Relaxed structures from a DFT study of an N vacancy near the interface of Si3N4 on Si(001)

They can include metastable forms and reference structures, such as a clean host or a free molecule. Learned potentials proposed many of the starting structures, and made any amorphous part.

A periodic cell (H36N143Si326, charge +2, net moment 1 μB), relaxed in HSE06:
505
Lattice="11.5491 11.5491 0 -11.5491 11.5491 0 0.5542 0.4135 28.1478" pbc="T T T"
N -3.406 8.683 -0.001
Si 6.584 8.948 0.015
Si -5.134 8.994 0.027
N -4.726 15.106 0.002
N 6.549 10.63 0.1
N 6.915 15.119 0.07
N -0.148 16.475 0.065
N -0.028 5.131 0.164
H 0.101 17.447 0.194
N 3.976 4.132 0.541
N 4.132 11.69 0.525
N 4.049 15.474 0.463
N -7.44 11.797 0.57
H 0.278 5.947 0.685
Si -1.813 11.947 0.74
Si 9.68 12.023 0.795
Si -1.579 4.598 0.956
Si -1.622 16.056 0.969
Si -1.816 20.026 0.951
Si -1.976 8.484 1.056
Si 2.493 14.986 1.126
Si 2.529 11.501 1.222
Si -9.06 11.642 1.16
Si -5.894 15.426 1.214
Si 5.65 15.371 1.213
Si 2.872 7.885 1.389
Si 5.626 11.414 1.377
Si -5.95 11.467 1.426
Si 2.764 19.342 1.355
Si 2.636 4.052 1.614
Si -6.402 7.866 1.576
Si 5.247 7.88 1.562
Si -1.62 2.407 2.203
Si -1.578 13.875 2.185
Si 2.114 17.233 2.332
Si -1.752 17.927 2.341
Si -1.838 6.397 2.393
Si -5.687 5.834 2.508
Si -1.914 10.239 2.521
Si 9.635 10.218 2.468
Si -5.63 17.415 2.525
Si 2.145 6.049 2.642
Si -9.427 9.758 2.557
Si -9.419 13.547 2.555
Si -5.586 13.527 2.561
Si 5.965 13.474 2.557
Si 2.166 9.72 2.658
Si 2.259 13.352 2.692
Si -5.823 9.718 2.928
Si 5.735 9.721 2.938
Si -3.522 13.722 3.704
Si 8.001 13.73 3.715
Si 0.186 17.622 3.697
Si 0.138 2.21 3.792
Si -3.714 6.061 3.798
Si 0.085 6.142 3.811
Si 0.085 9.915 3.812
Si 0.193 13.711 3.779
Si -3.636 17.63 3.773
Si 0.081 21.478 3.775
Si 3.944 17.354 3.88
Si 4.079 5.875 4.013
Si -3.729 9.895 3.977
Si 7.838 9.882 3.955
Si 4.131 13.504 4.05
Si -7.486 13.571 3.971
Si -7.728 9.799 4.185
Si 3.875 9.796 4.253
Si -3.653 4.089 5.127
Si 0.151 4.149 5.142
Si -3.618 15.644 5.104
Si 0.174 15.675 5.104
Si 0.162 19.503 5.132
Si 0.148 0.271 5.195
Si -3.71 7.918 5.248
Si 7.867 7.919 5.243
Si 0.131 8.001 5.226
Si 0.154 11.813 5.215
Si 7.89 11.85 5.23
Si -3.679 11.863 5.237
Si -7.521 15.51 5.32
Si 4.029 15.505 5.293
Si 3.929 19.301 5.289
Si 3.984 7.8 5.405
Si -7.597 11.747 5.439
Si 4.009 11.726 5.521
Si -1.757 4.086 6.536
Si -1.726 15.627 6.516
Si 2.044 4.067 6.58
Si -5.644 7.877 6.586
Si -1.781 7.904 6.601
Si 2.018 7.883 6.649
Si 5.973 7.883 6.644
Si -1.758 11.764 6.612
Si 9.798 11.767 6.608
Si -5.527 15.596 6.558
Si 2.052 15.602 6.561
Si 5.993 15.602 6.568
Si -1.734 19.438 6.558
Si 2.014 19.429 6.604
Si -9.556 11.791 6.684
Si -5.582 11.796 6.655
Si 2.007 11.782 6.703
Si 6.017 11.77 6.701
Si -1.752 2.178 7.935
Si -5.61 9.802 7.95
Si -1.746 13.728 7.929
Si -1.741 17.52 7.934
Si 2.027 2.182 7.996
Si 5.969 5.949 7.964
Si -5.6 5.965 7.951
Si -1.758 5.976 7.956
Si 2.049 5.961 7.98
Si -9.491 9.799 7.967
Si -1.768 9.814 7.978
Si 2.063 9.805 7.999
Si 5.983 9.8 8.005
Si 9.804 9.799 7.955
Si -5.583 13.725 7.989
Si 2.032 13.731 7.998
Si 5.969 13.725 7.997
Si 2.048 17.509 7.951
Si -3.686 5.972 9.318
Si 0.15 5.954 9.347
Si 4.01 5.976 9.295
Si -7.545 9.8 9.302
Si -3.7 9.78 9.338
Si 4.019 9.796 9.322
Si -7.55 13.729 9.303
Si -3.649 13.72 9.325
Si 4 13.721 9.308
Si 7.897 13.724 9.335
Si -3.662 17.512 9.318
Si 0.158 17.501 9.333
Si 3.997 17.526 9.284
Si 0.127 2.173 9.36
Si 0.155 9.771 9.365
Si 7.893 9.769 9.36
Si 0.131 13.719 9.358
Si 0.163 21.32 9.352
Si 0.164 11.744 10.64
Si 11.709 11.744 10.634
Si -7.539 11.754 10.598
Si -3.669 11.757 10.615
Si 4.013 11.752 10.612
Si 7.887 11.756 10.626
Si -3.68 4.091 10.726
Si 3.995 4.09 10.691
Si -3.696 7.848 10.735
Si 7.868 7.835 10.744
Si 4.013 7.863 10.709
Si -3.673 15.632 10.724
Si 0.162 15.631 10.744
Si 3.993 15.64 10.684
Si 0.172 19.386 10.742
Si 4.006 19.416 10.694
Si 0.161 4.083 10.751
Si 0.17 7.838 10.754
Si -5.609 11.787 11.93
Si 5.943 11.779 11.942
Si -1.755 11.679 11.972
Si 9.796 11.688 11.981
Si -9.45 11.768 11.959
Si 2.101 11.76 11.972
Si -1.758 4.09 12.095
Si 2.107 4.096 12.103
Si -5.642 7.842 12.1
Si -1.765 7.8 12.103
Si 2.114 7.841 12.127
Si 5.916 7.839 12.108
Si -5.637 15.647 12.052
Si -1.753 15.631 12.097
Si 2.106 15.639 12.098
Si 5.905 15.646 12.051
Si -1.755 19.345 12.107
Si 2.113 19.392 12.117
Si -5.571 9.879 13.279
Si 2.072 9.858 13.346
Si 5.969 9.872 13.296
Si -1.736 13.613 13.269
Si 9.81 13.628 13.273
Si -5.666 13.687 13.32
Si 5.879 13.686 13.323
Si 2.071 21.414 13.326
Si 2.146 2.116 13.354
Si -1.752 9.764 13.361
Si 9.788 9.765 13.361
Si 2.146 13.661 13.357
Si -1.752 5.935 13.593
Si 2.138 5.943 13.609
Si 5.881 5.922 13.569
Si -1.75 17.478 13.594
Si 2.137 17.489 13.597
Si 5.879 17.474 13.562
Si -3.687 13.569 14.525
Si 7.857 13.582 14.528
Si 0.183 2.035 14.598
Si -7.504 10.022 14.565
Si 4.041 10.004 14.598
Si 0.183 13.562 14.6
Si -3.683 9.737 14.68
Si 7.857 9.736 14.691
Si 0.157 9.766 14.728
Si 0.157 21.33 14.709
Si -7.524 13.746 14.791
Si 4.022 13.739 14.799
Si -3.737 5.855 14.921
Si -3.737 17.4 14.926
Si 0.209 5.93 14.989
Si 0.211 17.472 14.98
Si 4.025 5.927 15.122
Si 4.023 17.475 15.108
Si -3.689 11.719 15.918
Si 7.853 11.73 15.916
Si -7.428 8.217 15.962
Si 4.107 8.207 16.016
Si 0.105 11.71 16.03
Si 11.646 11.729 16.013
Si 0.18 3.8 16.105
Si -7.531 11.827 16.116
Si 4.012 11.821 16.134
Si -3.667 15.287 16.07
Si 0.178 15.335 16.092
Si 7.875 15.3 16.078
Si -3.77 7.869 16.156
Si 7.759 7.864 16.168
Si 0.289 19.525 16.235
Si 0.29 7.966 16.268
Si -7.546 15.359 16.568
Si 4.002 15.359 16.569
H 9.616 9.803 17.123
H -1.923 9.789 17.165
Si -1.742 3.156 17.282
Si -1.801 8.296 17.33
Si -1.854 12.212 17.285
Si 9.69 12.233 17.272
Si -1.737 14.688 17.28
Si -1.804 19.86 17.293
Si 2.342 8.654 17.445
Si -5.514 11.695 17.369
Si 6.036 11.715 17.377
Si -9.55 11.786 17.383
Si 2.001 11.759 17.417
Si 2.359 20.22 17.379
Si -5.644 8.527 17.459
Si 5.898 8.541 17.499
Si -5.365 14.759 17.623
Si 6.18 14.779 17.64
Si 1.826 3.322 17.738
Si 1.822 14.849 17.72
N -5.464 10.13 18.165
N -9.43 10.238 18.233
N 6.099 10.153 18.172
N 2.125 10.22 18.297
N -5.255 13.096 18.431
N 6.293 13.116 18.441
N 1.638 1.644 18.462
N 1.642 13.184 18.463
N 2.777 18.973 18.532
N -5.897 7.376 18.738
N 2.749 7.464 18.656
H -5.174 6.666 18.794
N 5.64 7.445 18.832
N -1.725 3.995 18.875
H 6.378 6.753 18.924
H -4.721 10.093 18.869
H 6.852 10.12 18.868
N -1.722 15.53 18.869
N -4.878 15.876 18.919
N 6.672 15.889 18.945
N 1.349 16.054 18.934
H 0.039 18.724 18.861
N 1.359 4.536 18.964
H 0.047 7.223 19.005
Si -1.583 11.12 19.396
Si 9.948 11.131 19.372
N 4.03 16.638 19.433
Si 4.178 18.372 19.403
N -0.401 21.415 19.407
N 4.031 5.142 19.465
Si 4.17 6.879 19.494
N -0.375 9.855 19.454
Si 1.36 18.863 19.511
Si -1.675 8.685 19.642
Si -1.704 20.24 19.599
Si -3.304 4.059 19.672
Si 1.361 7.362 19.672
Si -3.302 15.605 19.653
Si -0.201 4.236 19.758
Si 1.275 10.127 19.838
Si -0.199 15.776 19.761
Si 1.256 21.675 19.757
Si 0.797 1.349 20.016
Si 0.807 12.907 20.021
N -2.745 10.042 20.149
N 8.78 10.052 20.106
N -0.846 12.399 20.198
N 10.691 12.392 20.206
Si -5.113 13.235 20.182
Si 6.437 13.251 20.194
Si -6.153 15.849 20.151
Si 5.393 15.86 20.184
Si 2.49 4.903 20.281
Si 2.481 16.424 20.254
H -1.472 13.174 20.38
H 10.068 13.174 20.37
N 1.635 20.262 20.532
N 0.517 2.901 20.643
N -3.709 14.163 20.595
N 7.854 14.161 20.608
N 1.637 8.742 20.711
N -6.426 14.25 20.669
N 5.134 14.267 20.69
N 0.53 14.455 20.653
H -7.531 10.154 20.846
N -9.94 11.514 20.764
N 1.626 11.544 20.779
N 1.74 17.86 20.791
N 1.741 6.316 20.924
H 6.179 8.746 20.927
H 4.024 10.109 20.919
N -2.16 7.748 21.041
H -5.352 8.671 20.997
N -2.224 19.29 20.977
N -3.144 5.028 21.096
N -3.127 16.581 21.071
N 4.15 18.699 21.179
N -0.584 5.042 21.282
N 4.13 7.172 21.289
N -0.576 16.578 21.284
N -5.538 12.1 21.472
N 6.02 12.129 21.482
Si 2.569 19.239 21.507
H -5.038 5.802 21.621
Si -3.15 9.194 21.624
Si 8.373 9.194 21.574
N -5.719 16.645 21.611
H -4.966 17.317 21.563
Si -1.95 6.118 21.695
Si 2.55 7.699 21.716
N -4.883 9.208 21.722
N 6.648 9.23 21.689
N 5.787 16.649 21.671
Si -1.925 17.676 21.678
N 3.13 4.334 21.807
N -7.533 10.354 21.846
N 3.082 15.909 21.814
N 4.035 10.389 21.899
Si -0.283 3.455 22.03
Si -0.279 14.988 22.045
Si -3.223 15.121 21.973
Si 8.331 15.109 21.998
Si -6.636 13.327 22.112
Si 4.917 13.356 22.137
Si 4.346 5.658 22.198
Si -5.826 10.555 22.25
Si -8.874 11.426 22.162
Si 2.689 11.493 22.174
Si 4.276 17.229 22.207
Si 5.759 10.594 22.262
N -8.342 13.067 22.321
N 3.213 13.127 22.325
N -1.735 2.739 22.378
N -1.753 14.287 22.362
H 0.055 20.236 22.445
H 0.15 8.688 22.716
H 10.903 11.596 22.686
Si 2.541 3.035 22.79
Si 2.506 14.622 22.824
H -0.485 11.47 22.869
H 1.41 5.413 22.966
N -0.246 19.474 23.039
N 2.399 19.559 23.1
N 0.866 3.068 23.191
N 8.948 9.505 23.221
N 0.826 14.487 23.219
N -2.579 9.497 23.27
N -2.25 6.413 23.418
N 2.394 8.021 23.355
N -2.264 17.943 23.409
N -0.143 8.086 23.47
N -9.481 10.785 23.724
N 2.148 10.835 23.704
N 10.822 11.498 23.696
N -3.532 15.324 23.692
N 8.053 15.346 23.715
H 4.809 8.027 23.798
N -3.301 12.436 23.818
N -6.062 13.581 23.772
N 5.452 13.585 23.804
Si -1.738 19.609 23.808
N 4.322 5.817 23.892
Si -1.762 8.053 23.929
N -0.633 11.426 23.875
N 8.261 12.528 23.893
Si -2.434 13.917 23.875
Si 9.184 13.97 23.925
N 4.21 17.444 23.919
Si 1.093 18.922 23.927
N 1.489 5.629 23.953
N -5.514 10.809 23.974
N 6.179 10.851 23.955
Si 9.185 11.059 24.15
N 1.34 17.284 24.123
Si 1.125 7.259 24.223
Si 2.973 9.347 24.25
Si -2.306 11.03 24.193
H 4.423 19.439 24.217
N 3.123 3.403 24.349
Si 2.65 20.755 24.268
N 4.605 8.779 24.438
Si -4.936 12.406 24.383
Si 6.618 12.464 24.428
N 3.058 15.017 24.383
Si -3.135 5.318 24.484
H 0.591 16.746 24.545
Si -3.124 16.835 24.472
Si 0.715 23.037 24.602
Si 2.932 5.07 24.669
N -7.267 8.796 24.652
Si 2.819 16.694 24.749
Si 0.534 2.89 24.846
Si 0.853 11.306 24.778
Si 0.43 14.127 24.837
N -4.508 6.265 24.899
N -4.468 17.79 24.927
Si 5.532 5.603 25.049
Si -7.008 14.312 25.044
Si 5.491 17.141 25.017
N -1.163 2.55 25.072
N -1.289 13.981 25.068
Si 4.451 14.293 25.067
Si 5.728 9.749 25.208
Si -6.033 9.759 25.245
N 1.317 1.433 25.3
N 1.401 19.965 25.297
N -1.441 19.934 25.531
N 1.211 12.829 25.593
N -1.662 8.305 25.668
N 8.818 10.823 25.842
N 5.221 15.641 25.794
N 0.842 7.218 25.95
N -2.744 10.836 25.878
N 0.428 15.484 25.892
N -6.354 15.669 25.855
N 0.431 4.16 26.02
N -2.412 4.885 26.018
N -2.391 16.397 26.002
N 0.327 22.278 26.049
N 0.574 10.239 26.075
N -4.942 12.593 26.117
N 6.565 12.529 26.174
Si -1.225 15.202 26.235
Si 0.111 20.588 26.203
Si -1.21 3.728 26.282
N 7.045 8.817 26.266
N -4.654 8.853 26.299
Si 8.851 9.214 26.347
N -7.543 13.209 26.285
N 3.9 13.182 26.273
N 2.803 5.309 26.401
Si -4.805 7.063 26.437
Si -0.044 8.639 26.422
Si -2.837 9.244 26.417
N 4.798 10.483 26.418
Si 6.796 7.055 26.45
N -6.888 10.586 26.451
Si -9.101 12.706 26.47
N 2.802 16.827 26.492
N 5.208 6.519 26.565
N 5.178 18.029 26.557
Si 1.12 5.595 26.686
H 4.025 9.938 26.774
Si 5.025 12.088 26.949
Si 2.291 13.15 26.938
Si 7.994 11.929 27.01
Si -3.556 11.955 26.998
Si -6.366 12.098 27.046
Si 4.379 5.111 27.074
H -7.4 9.969 27.068
Si 1.426 16.013 27.145
Si 4.431 16.574 27.063
H -1.314 14.743 27.625
H -1.331 3.227 27.65
Si -2.939 5.125 27.669
N -3.762 6.61 27.681
Si 0.455 10.883 27.719
Si -2.945 16.613 27.66
N -3.729 18.121 27.698
Si 0.358 22.635 27.741
N -9.548 11.894 27.872
N 9.017 12.873 27.884
N 2.09 14.639 27.932
N 2.015 11.768 27.994
N -2.572 12.831 27.965
N 0.032 20.842 27.963
H -3.25 7.358 28.131
H 2.94 8.312 28.128
N 8.861 8.999 28.057
N -0.094 9.151 28.102
N -4.666 11.124 28.131
H -3.864 14.543 28.118
H 7.787 14.561 28.135
H -3.129 18.851 28.069
H 2.983 19.926 28.058
